Relaxed structures from a DFT study of Co at the Σ5 (001) twist grain boundary in fcc Cu

They can include metastable forms and reference structures, such as a clean host or a free molecule. Learned potentials proposed many of the starting structures, and made any amorphous part.

A periodic cell (CoCu149, net moment 1.8 μB), relaxed in r2SCAN with the first 20 atoms held:
150
Lattice="5.6536 5.6536 0 -5.6536 5.6536 0 -2.8221 -0.5261 27.4167" pbc="T T T"
Cu 0.778 2.521 0.184
Cu -0.217 4.824 0.183
Cu -3.695 6.005 0.18
Cu 1.959 6.004 0.18
Cu -1.391 6.999 0.187
Cu 4.263 6.999 0.187
Cu 0.778 8.175 0.184
Cu -0.217 10.479 0.183
Cu -1.39 2.632 25.441
Cu -3.695 3.625 25.447
Cu -5.87 4.803 25.442
Cu -0.216 4.804 25.442
Cu -4.876 7.107 25.445
Cu 0.778 7.106 25.445
Cu -1.39 8.286 25.441
Cu -3.695 9.279 25.447
Cu -2.543 0.307 25.665
Cu -2.543 5.96 25.665
Cu -5.37 3.142 27.379
Cu 0.284 3.142 27.379
Cu -0.874 3.119 1.923
Cu -4.216 4.23 1.92
Cu 1.437 4.23 1.92
Cu -1.989 5.346 1.921
Cu 3.664 5.346 1.921
Cu -3.101 7.656 1.923
Cu 2.553 7.655 1.922
Cu -0.874 8.772 1.923
Cu 0.284 0.847 1.984
Cu 0.284 6.501 1.984
Cu -1.421 1.414 3.726
Cu 0.848 2.553 3.726
Cu -2.545 3.676 3.736
Cu 3.109 3.675 3.736
Cu -0.284 4.798 3.725
Cu -3.668 5.936 3.726
Cu 1.986 5.935 3.726
Cu -1.421 7.068 3.726
Cu 0.847 8.206 3.726
Cu -0.284 10.452 3.725
Cu 0.281 0.848 5.51
Cu -0.848 3.111 5.52
Cu -4.242 4.243 5.52
Cu 1.412 4.244 5.521
Cu -1.978 5.371 5.52
Cu 3.676 5.37 5.521
Cu 0.281 6.502 5.51
Cu -3.111 7.634 5.519
Cu 2.543 7.634 5.518
Cu -0.848 8.764 5.521
Cu -1.413 1.413 7.306
Cu 0.845 2.547 7.305
Cu -2.544 3.677 7.308
Cu -0.283 4.809 7.316
Cu -3.679 5.94 7.306
Cu 1.976 5.941 7.305
Cu -1.413 7.067 7.306
Cu 0.847 8.2 7.306
Cu -2.543 9.33 7.312
Cu -0.282 10.463 7.316
Cu -0.851 3.104 9.1
Cu -4.233 4.245 9.101
Cu 1.419 4.244 9.101
Cu -1.987 5.374 9.101
Cu 3.666 5.375 9.102
Cu -5.372 6.513 9.102
Cu 0.284 6.513 9.101
Cu -3.111 7.635 9.091
Cu 2.543 7.637 9.092
Cu -0.847 8.758 9.102
Cu -5.937 4.812 10.846
Cu -0.282 4.807 10.844
Cu -1.442 1.426 10.908
Cu 0.868 2.539 10.906
Cu -2.554 3.656 10.906
Cu -3.663 5.969 10.907
Cu 1.986 5.967 10.908
Cu -1.434 7.08 10.907
Cu 0.871 8.197 10.907
Co -2.554 9.309 10.909
Cu -0.782 3.137 12.646
Cu -4.261 4.317 12.644
Cu 1.389 4.315 12.645
Cu -1.959 5.308 12.647
Cu -5.439 6.488 12.646
Cu 0.214 6.486 12.646
Cu -0.777 8.79 12.649
Cu 3.695 5.312 12.652
Cu -3.113 1.992 12.868
Cu -3.109 7.646 12.865
Cu -5.939 4.822 14.586
Cu -0.288 4.822 14.582
Cu -1.44 2.493 14.805
Cu -3.612 3.673 14.805
Cu 2.044 3.673 14.803
Cu -2.616 5.975 14.803
Cu 3.037 5.976 14.807
Cu -4.79 7.152 14.803
Cu 0.863 7.156 14.802
Cu -1.442 8.15 14.807
Cu -0.842 0.842 16.539
Cu 0.27 3.153 16.536
Cu -1.958 4.268 16.538
Cu -4.269 5.38 16.539
Cu 1.383 5.381 16.537
Cu -0.843 6.496 16.538
Cu 0.269 8.806 16.538
Cu -1.959 9.922 16.541
Cu -3.114 1.998 16.6
Cu -3.115 7.65 16.6
Cu -1.407 2.564 18.336
Cu -3.679 3.7 18.337
Cu 1.974 3.701 18.337
Cu -5.939 4.824 18.348
Cu -0.285 4.824 18.346
Cu -2.547 5.947 18.336
Cu 3.106 5.948 18.336
Cu -4.817 7.086 18.337
Cu 0.836 7.086 18.337
Cu -1.409 8.217 18.337
Cu -0.852 0.869 20.125
Cu -3.113 1.998 20.114
Cu -5.372 3.128 20.134
Cu 0.282 3.129 20.134
Cu -1.98 4.258 20.124
Cu -4.243 5.39 20.124
Cu 1.411 5.39 20.124
Cu -0.852 6.522 20.125
Cu -3.113 7.651 20.114
Cu -1.98 9.911 20.124
Cu -2.547 0.302 21.901
Cu -1.423 2.562 21.912
Cu -3.668 3.694 21.911
Cu -5.938 4.832 21.913
Cu -0.284 4.832 21.913
Cu -2.547 5.956 21.901
Cu -4.806 7.08 21.911
Cu 0.848 7.079 21.911
Cu -1.423 8.216 21.911
Cu -3.668 9.347 21.911
Cu -5.37 3.129 23.648
Cu 0.283 3.129 23.648
Cu -3.101 1.974 23.711
Cu -1.99 4.284 23.71
Cu -4.216 5.4 23.711
Cu 1.438 5.4 23.711
Cu -6.527 6.512 23.709
Cu -0.873 6.512 23.709
Cu -3.101 7.627 23.71
Cu -1.99 9.938 23.71

A periodic cell (CoCu149, net moment 1.8 μB), relaxed in r2SCAN with the first 20 atoms held:
150
Lattice="5.6536 5.6536 0 -5.6536 5.6536 0 -2.8221 -0.5261 27.4167" pbc="T T T"
Cu 0.778 2.521 0.184
Cu -0.217 4.824 0.183
Cu -3.695 6.005 0.18
Cu 1.959 6.004 0.18
Cu -1.391 6.999 0.187
Cu 4.263 6.999 0.187
Cu 0.778 8.175 0.184
Cu -0.217 10.479 0.183
Cu -1.39 2.632 25.441
Cu -3.695 3.625 25.447
Cu -5.87 4.803 25.442
Cu -0.216 4.804 25.442
Cu -4.876 7.107 25.445
Cu 0.778 7.106 25.445
Cu -1.39 8.286 25.441
Cu -3.695 9.279 25.447
Cu -2.543 0.307 25.665
Cu -2.543 5.96 25.665
Cu -5.37 3.142 27.379
Cu 0.284 3.142 27.379
Cu -0.875 3.118 1.922
Cu -4.217 4.229 1.92
Cu 1.436 4.229 1.92
Cu -1.99 5.345 1.921
Cu 3.663 5.346 1.921
Cu -3.102 7.654 1.923
Cu 2.551 7.655 1.923
Cu -0.875 8.772 1.922
Cu 0.282 0.846 1.985
Cu 0.282 6.5 1.984
Cu -1.423 1.413 3.726
Cu 0.845 2.551 3.726
Cu -2.548 3.674 3.736
Cu 3.107 3.674 3.736
Cu -0.287 4.796 3.725
Cu -3.67 5.934 3.727
Cu 1.983 5.934 3.726
Cu -1.424 7.066 3.726
Cu 0.845 8.205 3.726
Cu -0.287 10.45 3.725
Cu 0.277 0.846 5.51
Cu -0.852 3.108 5.521
Cu -4.245 4.242 5.521
Cu 1.409 4.242 5.52
Cu -1.981 5.369 5.521
Cu 3.673 5.37 5.52
Cu 0.277 6.499 5.509
Cu -3.115 7.632 5.519
Cu 2.538 7.632 5.518
Cu -0.852 8.762 5.52
Cu -1.419 1.411 7.306
Cu 0.841 2.544 7.306
Cu -2.549 3.674 7.308
Cu -0.286 4.806 7.316
Cu -3.683 5.938 7.309
Cu 1.971 5.937 7.306
Cu -1.417 7.064 7.305
Cu 0.841 8.197 7.307
Cu -2.548 9.328 7.308
Cu -0.288 10.46 7.316
Cu -0.856 3.101 9.1
Cu -4.24 4.24 9.102
Cu 1.412 4.241 9.101
Cu -1.993 5.372 9.1
Cu 3.659 5.371 9.101
Cu -5.379 6.51 9.102
Cu 0.279 6.51 9.102
Cu -3.116 7.632 9.091
Cu 2.537 7.63 9.092
Cu -0.855 8.755 9.101
Cu -5.948 4.805 10.846
Cu -0.295 4.809 10.844
Cu -1.445 1.42 10.908
Cu 0.86 2.537 10.906
Cu -2.56 3.649 10.906
Co -3.674 5.961 10.909
Cu 1.98 5.96 10.908
Cu -1.442 7.077 10.909
Cu 0.868 8.189 10.907
Cu -2.565 9.301 10.905
Cu -0.787 3.132 12.645
Cu -4.275 4.304 12.647
Cu 1.38 4.308 12.642
Cu 3.682 5.298 12.649
Cu -5.449 6.481 12.649
Cu 0.208 6.481 12.648
Cu -0.788 8.784 12.645
Cu -1.969 5.299 12.65
Cu -3.114 1.981 12.868
Cu -3.118 7.634 12.865
Cu -5.939 4.82 14.586
Cu -0.283 4.82 14.583
Cu -1.435 2.496 14.808
Cu -3.603 3.677 14.806
Cu 2.05 3.677 14.802
Cu -2.609 5.979 14.805
Cu 3.046 5.98 14.806
Cu -4.785 7.155 14.801
Cu 0.867 7.158 14.8
Cu -1.436 8.153 14.809
Cu -0.836 0.844 16.539
Cu 0.276 3.154 16.537
Cu -1.953 4.27 16.54
Cu -4.264 5.382 16.539
Cu 1.389 5.383 16.536
Cu -0.837 6.498 16.537
Cu 0.274 8.809 16.539
Cu -1.954 9.925 16.542
Cu -3.111 1.999 16.6
Cu -3.11 7.654 16.6
Cu -1.404 2.566 18.336
Cu -3.675 3.702 18.338
Cu 1.978 3.703 18.337
Cu -5.935 4.826 18.348
Cu -0.28 4.825 18.346
Cu -2.543 5.949 18.335
Cu 3.11 5.95 18.336
Cu -4.813 7.088 18.338
Cu 0.839 7.088 18.337
Cu -1.404 8.22 18.337
Cu -0.849 0.87 20.125
Cu -3.111 1.999 20.114
Cu -5.369 3.13 20.134
Cu 0.285 3.13 20.134
Cu -1.976 4.259 20.123
Cu -4.239 5.391 20.124
Cu 1.414 5.392 20.124
Cu -0.849 6.523 20.124
Cu -3.11 7.653 20.114
Cu -1.977 9.913 20.124
Cu -2.545 0.303 21.901
Cu -1.421 2.563 21.911
Cu -3.665 3.695 21.911
Cu -5.936 4.833 21.913
Cu -0.282 4.833 21.913
Cu -2.545 5.957 21.901
Cu -4.804 7.08 21.911
Cu 0.85 7.08 21.911
Cu -1.421 8.217 21.911
Cu -3.666 9.348 21.911
Cu -5.369 3.129 23.648
Cu 0.284 3.129 23.648
Cu -3.1 1.974 23.711
Cu -1.989 4.285 23.71
Cu -4.214 5.4 23.712
Cu 1.439 5.4 23.712
Cu -6.526 6.512 23.709
Cu -0.872 6.512 23.709
Cu -3.1 7.628 23.71
Cu -1.989 9.938 23.709

A periodic cell (CoCu149, net moment 1.8 μB), relaxed in r2SCAN with the first 20 atoms held:
150
Lattice="5.6536 5.6536 0 -5.6536 5.6536 0 -2.8221 -0.5261 27.4167" pbc="T T T"
Cu 0.778 2.521 0.184
Cu -0.217 4.824 0.183
Cu -3.695 6.005 0.18
Cu 1.959 6.004 0.18
Cu -1.391 6.999 0.187
Cu 4.263 6.999 0.187
Cu 0.778 8.175 0.184
Cu -0.217 10.479 0.183
Cu -1.39 2.632 25.441
Cu -3.695 3.625 25.447
Cu -5.87 4.803 25.442
Cu -0.216 4.804 25.442
Cu -4.876 7.107 25.445
Cu 0.778 7.106 25.445
Cu -1.39 8.286 25.441
Cu -3.695 9.279 25.447
Cu -2.543 0.307 25.665
Cu -2.543 5.96 25.665
Cu -5.37 3.142 27.379
Cu 0.284 3.142 27.379
Cu -0.874 3.118 1.922
Cu -4.217 4.229 1.92
Cu 1.437 4.229 1.92
Cu -1.99 5.345 1.921
Cu 3.664 5.345 1.921
Cu -3.102 7.655 1.923
Cu 2.552 7.654 1.923
Cu -0.874 8.771 1.923
Cu 0.283 0.846 1.984
Cu 0.283 6.5 1.984
Cu -1.422 1.412 3.726
Cu 0.847 2.552 3.726
Cu -2.546 3.674 3.736
Cu 3.108 3.674 3.736
Cu -0.285 4.796 3.725
Cu -3.669 5.934 3.726
Cu 1.985 5.933 3.726
Cu -1.422 7.066 3.727
Cu 0.847 8.205 3.726
Cu -0.284 10.45 3.725
Cu 0.28 0.847 5.51
Cu -0.85 3.108 5.52
Cu -4.243 4.242 5.521
Cu 1.411 4.242 5.521
Cu -1.979 5.368 5.521
Cu 3.676 5.368 5.52
Cu 0.279 6.499 5.511
Cu -3.113 7.631 5.519
Cu 2.54 7.63 5.518
Cu -0.849 8.761 5.521
Cu -1.415 1.41 7.306
Cu 0.844 2.544 7.306
Cu -2.546 3.672 7.308
Cu -0.284 4.805 7.316
Cu -3.68 5.937 7.306
Cu 1.974 5.937 7.306
Cu -1.416 7.063 7.309
Cu 0.845 8.197 7.305
Cu -2.546 9.328 7.307
Cu -0.284 10.46 7.316
Cu -0.85 3.099 9.102
Cu -4.237 4.238 9.101
Cu 1.417 4.24 9.101
Cu -1.99 5.369 9.101
Cu 3.664 5.373 9.101
Cu -5.374 6.508 9.102
Cu 0.279 6.509 9.104
Cu -3.113 7.632 9.091
Cu 2.542 7.632 9.091
Cu -0.852 8.754 9.101
Cu -5.944 4.803 10.844
Cu -0.285 4.803 10.845
Cu -1.441 1.423 10.908
Cu 0.874 2.531 10.906
Cu -2.553 3.651 10.906
Cu -3.671 5.956 10.906
Cu 1.983 5.963 10.908
Co -1.442 7.076 10.911
Cu 0.871 8.188 10.907
Cu -2.558 9.309 10.906
Cu -0.778 3.128 12.646
Cu -4.267 4.307 12.642
Cu 1.389 4.307 12.643
Cu 3.69 5.304 12.648
Cu -5.442 6.478 12.646
Cu 0.216 6.477 12.65
Cu -0.78 8.785 12.648
Cu -1.963 5.299 12.652
Cu -3.109 1.986 12.868
Cu -3.108 7.636 12.865
Cu -5.938 4.823 14.583
Cu -0.285 4.821 14.586
Cu -1.441 2.5 14.808
Cu -3.607 3.678 14.804
Cu 2.044 3.676 14.805
Cu -2.612 5.98 14.805
Cu 3.039 5.978 14.804
Cu -4.79 7.158 14.8
Cu 0.865 7.159 14.803
Cu -1.44 8.152 14.808
Cu -0.841 0.846 16.538
Cu 0.271 3.155 16.54
Cu -1.957 4.272 16.54
Cu -4.267 5.385 16.536
Cu 1.385 5.383 16.538
Cu -0.84 6.5 16.541
Cu 0.272 8.81 16.538
Cu -1.956 9.925 16.538
Cu -3.114 2 16.6
Cu -3.114 7.654 16.6
Cu -1.408 2.567 18.337
Cu -3.678 3.703 18.337
Cu 1.976 3.703 18.337
Cu -5.937 4.827 18.346
Cu -0.284 4.826 18.348
Cu 3.107 5.949 18.335
Cu -2.546 5.95 18.336
Cu -4.817 7.088 18.338
Cu 0.838 7.089 18.338
Cu -1.407 8.221 18.337
Cu -0.852 0.871 20.124
Cu -3.112 1.999 20.114
Cu -5.371 3.131 20.133
Cu 0.282 3.131 20.134
Cu -1.979 4.26 20.124
Cu -4.242 5.392 20.124
Cu 1.412 5.392 20.124
Cu -0.851 6.524 20.125
Cu -3.112 7.653 20.114
Cu -1.978 9.913 20.124
Cu -2.546 0.304 21.901
Cu -1.423 2.564 21.912
Cu -3.667 3.695 21.911
Cu -5.937 4.834 21.913
Cu -0.284 4.834 21.913
Cu -2.546 5.958 21.902
Cu -4.805 7.081 21.911
Cu 0.848 7.081 21.911
Cu -1.423 8.217 21.912
Cu -3.667 9.349 21.911
Cu -5.37 3.129 23.648
Cu 0.284 3.13 23.648
Cu -3.101 1.974 23.711
Cu -1.989 4.285 23.71
Cu -4.215 5.4 23.711
Cu 1.438 5.4 23.711
Cu -6.527 6.513 23.709
Cu -0.873 6.513 23.709
Cu -3.101 7.628 23.71
Cu -1.99 9.938 23.71

A periodic cell (CoCu149, net moment 1.8 μB), relaxed in r2SCAN with the first 20 atoms held:
150
Lattice="5.6536 5.6536 0 -5.6536 5.6536 0 -2.8221 -0.5261 27.4167" pbc="T T T"
Cu 0.778 2.521 0.184
Cu -0.217 4.824 0.183
Cu -3.695 6.005 0.18
Cu 1.959 6.004 0.18
Cu -1.391 6.999 0.187
Cu 4.263 6.999 0.187
Cu 0.778 8.175 0.184
Cu -0.217 10.479 0.183
Cu -1.39 2.632 25.441
Cu -3.695 3.625 25.447
Cu -5.87 4.803 25.442
Cu -0.216 4.804 25.442
Cu -4.876 7.107 25.445
Cu 0.778 7.106 25.445
Cu -1.39 8.286 25.441
Cu -3.695 9.279 25.447
Cu -2.543 0.307 25.665
Cu -2.543 5.96 25.665
Cu -5.37 3.142 27.379
Cu 0.284 3.142 27.379
Cu -0.875 3.119 1.923
Cu -4.217 4.23 1.92
Cu 1.437 4.23 1.92
Cu -1.99 5.346 1.92
Cu 3.664 5.346 1.92
Cu -3.102 7.656 1.923
Cu 2.552 7.656 1.922
Cu -0.875 8.772 1.922
Cu 0.283 0.847 1.984
Cu 0.283 6.501 1.984
Cu -1.423 1.414 3.726
Cu 0.846 2.553 3.727
Cu -2.546 3.676 3.736
Cu 3.107 3.676 3.735
Cu -0.285 4.798 3.725
Cu -3.669 5.936 3.727
Cu 1.985 5.936 3.726
Cu -1.423 7.068 3.726
Cu 0.846 8.207 3.726
Cu -0.286 10.452 3.725
Cu 0.279 0.849 5.511
Cu -0.85 3.111 5.521
Cu -4.244 4.245 5.52
Cu 1.41 4.245 5.521
Cu -1.979 5.371 5.521
Cu 3.674 5.371 5.52
Cu 0.28 6.502 5.509
Cu -3.114 7.635 5.519
Cu 2.54 7.636 5.518
Cu -0.85 8.764 5.52
Cu -1.417 1.414 7.305
Cu 0.844 2.548 7.309
Cu -2.547 3.678 7.309
Cu -0.285 4.81 7.316
Cu -3.68 5.94 7.305
Cu 1.973 5.942 7.306
Cu -1.416 7.067 7.306
Cu 0.843 8.201 7.306
Cu -2.546 9.332 7.308
Cu -0.286 10.463 7.316
Cu -0.852 3.106 9.102
Cu -4.238 4.242 9.101
Cu 1.416 4.246 9.101
Cu -1.991 5.376 9.1
Cu 3.663 5.378 9.101
Cu -5.375 6.513 9.101
Cu 0.278 6.515 9.103
Cu -3.113 7.636 9.091
Cu 2.538 7.636 9.091
Cu -0.852 8.76 9.101
Cu -5.94 4.814 10.844
Cu -0.292 4.813 10.846
Cu -1.445 1.428 10.908
Co 0.868 2.54 10.908
Cu -2.557 3.653 10.906
Cu -3.669 5.962 10.906
Cu 1.98 5.965 10.907
Cu -1.447 7.086 10.908
Cu 0.867 8.194 10.906
Cu -2.557 9.314 10.905
Cu -0.789 3.141 12.649
Cu -4.269 4.312 12.643
Cu 1.385 4.317 12.647
Cu -1.968 5.308 12.648
Cu 3.688 5.309 12.647
Cu -5.446 6.487 12.648
Cu 0.205 6.49 12.647
Cu -0.785 8.793 12.645
Cu -3.118 1.986 12.868
Cu -3.118 7.643 12.865
Cu -5.94 4.818 14.582
Cu -0.287 4.82 14.585
Cu -1.438 2.492 14.809
Cu -3.606 3.673 14.801
Cu 2.045 3.671 14.804
Cu -2.61 5.975 14.806
Cu 3.04 5.973 14.805
Cu -4.787 7.153 14.801
Cu 0.867 7.15 14.802
Cu -1.437 8.146 14.806
Cu -0.839 0.84 16.538
Cu 0.272 3.15 16.54
Cu -1.955 4.267 16.54
Cu -4.267 5.379 16.535
Cu 1.387 5.378 16.537
Cu -0.838 6.495 16.54
Cu 0.273 8.804 16.537
Cu -1.956 9.919 16.539
Cu -3.112 1.996 16.6
Cu -3.112 7.649 16.6
Cu -1.406 2.562 18.337
Cu -3.677 3.7 18.337
Cu 1.977 3.699 18.337
Cu -5.936 4.822 18.346
Cu -0.283 4.822 18.348
Cu -2.545 5.946 18.336
Cu 3.108 5.946 18.335
Cu -4.815 7.084 18.337
Cu 0.839 7.085 18.337
Cu -1.406 8.217 18.337
Cu -0.85 0.867 20.124
Cu -3.112 1.997 20.114
Cu -5.37 3.127 20.134
Cu 0.283 3.127 20.134
Cu -1.978 4.257 20.124
Cu -4.241 5.389 20.124
Cu 1.413 5.389 20.124
Cu -0.85 6.521 20.125
Cu -3.111 7.65 20.114
Cu -1.978 9.911 20.124
Cu -2.546 0.302 21.901
Cu -1.422 2.561 21.911
Cu -3.666 3.693 21.911
Cu -5.937 4.831 21.913
Cu -0.283 4.832 21.913
Cu -2.546 5.956 21.901
Cu -4.805 7.079 21.911
Cu 0.849 7.079 21.911
Cu -1.422 8.215 21.911
Cu -3.666 9.346 21.911
Cu -5.369 3.128 23.648
Cu 0.284 3.128 23.648
Cu -3.101 1.973 23.711
Cu -1.989 4.284 23.709
Cu -4.215 5.399 23.712
Cu 1.439 5.399 23.711
Cu -6.526 6.511 23.709
Cu -0.873 6.511 23.709
Cu -3.101 7.627 23.711
Cu -1.989 9.938 23.71

A periodic cell (CoCu149, net moment 1.9 μB), relaxed in r2SCAN with the first 20 atoms held:
150
Lattice="5.6536 5.6536 0 -5.6536 5.6536 0 -2.8221 -0.5261 27.4167" pbc="T T T"
Cu 0.778 2.521 0.184
Cu -0.217 4.824 0.183
Cu -3.695 6.005 0.18
Cu 1.959 6.004 0.18
Cu -1.391 6.999 0.187
Cu 4.263 6.999 0.187
Cu 0.778 8.175 0.184
Cu -0.217 10.479 0.183
Cu -1.39 2.632 25.441
Cu -3.695 3.625 25.447
Cu -5.87 4.803 25.442
Cu -0.216 4.804 25.442
Cu -4.876 7.107 25.445
Cu 0.778 7.106 25.445
Cu -1.39 8.286 25.441
Cu -3.695 9.279 25.447
Cu -2.543 0.307 25.665
Cu -2.543 5.96 25.665
Cu -5.37 3.142 27.379
Cu 0.284 3.142 27.379
Cu -0.875 3.118 1.922
Cu -4.217 4.23 1.92
Cu 1.436 4.23 1.92
Cu -1.99 5.346 1.921
Cu 3.663 5.346 1.921
Cu -3.102 7.655 1.923
Cu 2.551 7.655 1.922
Cu -0.875 8.772 1.922
Cu 0.283 0.847 1.984
Cu 0.283 6.5 1.984
Cu -1.423 1.413 3.726
Cu 0.845 2.553 3.726
Cu -2.547 3.675 3.735
Cu 3.107 3.675 3.735
Cu -0.286 4.798 3.725
Cu -3.67 5.935 3.727
Cu 1.984 5.935 3.726
Cu -1.423 7.067 3.726
Cu 0.845 8.206 3.726
Cu -0.286 10.451 3.725
Cu 0.278 0.848 5.51
Cu -0.851 3.11 5.52
Cu -4.245 4.244 5.52
Cu 1.409 4.244 5.52
Cu -1.98 5.37 5.52
Cu 3.673 5.37 5.52
Cu 0.278 6.502 5.51
Cu -3.115 7.634 5.518
Cu 2.539 7.634 5.518
Cu -0.851 8.764 5.52
Cu -1.418 1.412 7.306
Cu 0.842 2.546 7.305
Cu -2.548 3.676 7.308
Cu -0.286 4.808 7.316
Cu -3.682 5.94 7.305
Cu 1.972 5.94 7.305
Cu -1.418 7.066 7.305
Cu 0.842 8.2 7.306
Cu -2.548 9.33 7.308
Cu -0.286 10.462 7.316
Cu -0.855 3.104 9.1
Cu -4.239 4.243 9.1
Cu 1.414 4.243 9.1
Cu -1.992 5.375 9.1
Cu 3.661 5.375 9.1
Cu -5.376 6.512 9.1
Cu 0.278 6.513 9.101
Cu -3.115 7.635 9.089
Cu 2.537 7.635 9.091
Cu -0.854 8.758 9.1
Cu -5.944 4.809 10.841
Cu -0.291 4.81 10.842
Cu -1.446 1.426 10.906
Cu 0.866 2.538 10.901
Cu -2.56 3.654 10.905
Cu -3.672 5.964 10.904
Cu 1.98 5.964 10.905
Cu -1.445 7.081 10.904
Cu 0.866 8.193 10.905
Cu -2.561 9.308 10.903
Cu -0.785 3.135 12.642
Cu -4.27 4.314 12.641
Cu 1.382 4.311 12.639
Cu -1.967 5.306 12.644
Cu 3.685 5.304 12.645
Cu -5.448 6.484 12.641
Cu 0.206 6.486 12.645
Cu -0.788 8.79 12.642
Cu -3.117 1.986 12.865
Cu -3.114 7.639 12.862
Cu -5.94 4.816 14.579
Cu -0.282 4.817 14.582
Cu -1.438 2.495 14.801
Cu -3.61 3.674 14.801
Cu 2.051 3.673 14.797
Cu -2.609 5.974 14.802
Cu 3.045 5.977 14.802
Cu -4.783 7.149 14.794
Cu 0.87 7.153 14.799
Cu -1.433 8.145 14.804
Cu -0.839 0.842 16.535
Co 0.273 3.154 16.532
Cu -1.959 4.27 16.539
Cu -4.269 5.383 16.535
Cu 1.395 5.382 16.537
Cu -0.834 6.492 16.536
Cu 0.274 8.805 16.536
Cu -1.955 9.919 16.537
Cu -3.108 2.001 16.599
Cu -3.109 7.649 16.596
Cu -1.406 2.565 18.338
Cu -3.678 3.702 18.337
Cu 1.98 3.7 18.337
Cu -5.936 4.823 18.346
Cu -0.282 4.825 18.347
Cu -2.545 5.949 18.336
Cu 3.111 5.948 18.336
Cu -4.815 7.087 18.336
Cu 0.841 7.088 18.337
Cu -1.403 8.216 18.336
Cu -0.849 0.868 20.126
Cu -3.111 1.998 20.116
Cu -5.369 3.129 20.134
Cu 0.285 3.129 20.131
Cu -1.978 4.259 20.125
Cu -4.24 5.39 20.124
Cu 1.414 5.391 20.125
Cu -0.85 6.523 20.125
Cu -3.11 7.651 20.116
Cu -1.976 9.912 20.124
Cu -2.545 0.302 21.902
Cu -1.421 2.563 21.911
Cu -3.666 3.693 21.912
Cu -5.935 4.833 21.914
Cu -0.282 4.832 21.913
Cu -2.545 5.957 21.902
Cu -4.804 7.08 21.911
Cu 0.849 7.079 21.912
Cu -1.422 8.217 21.913
Cu -3.666 9.347 21.911
Cu -5.369 3.129 23.648
Cu 0.284 3.129 23.648
Cu -3.1 1.974 23.711
Cu -1.989 4.284 23.71
Cu -4.214 5.4 23.712
Cu 1.439 5.4 23.711
Cu -6.526 6.512 23.709
Cu -0.873 6.512 23.709
Cu -3.1 7.627 23.711
Cu -1.989 9.938 23.71
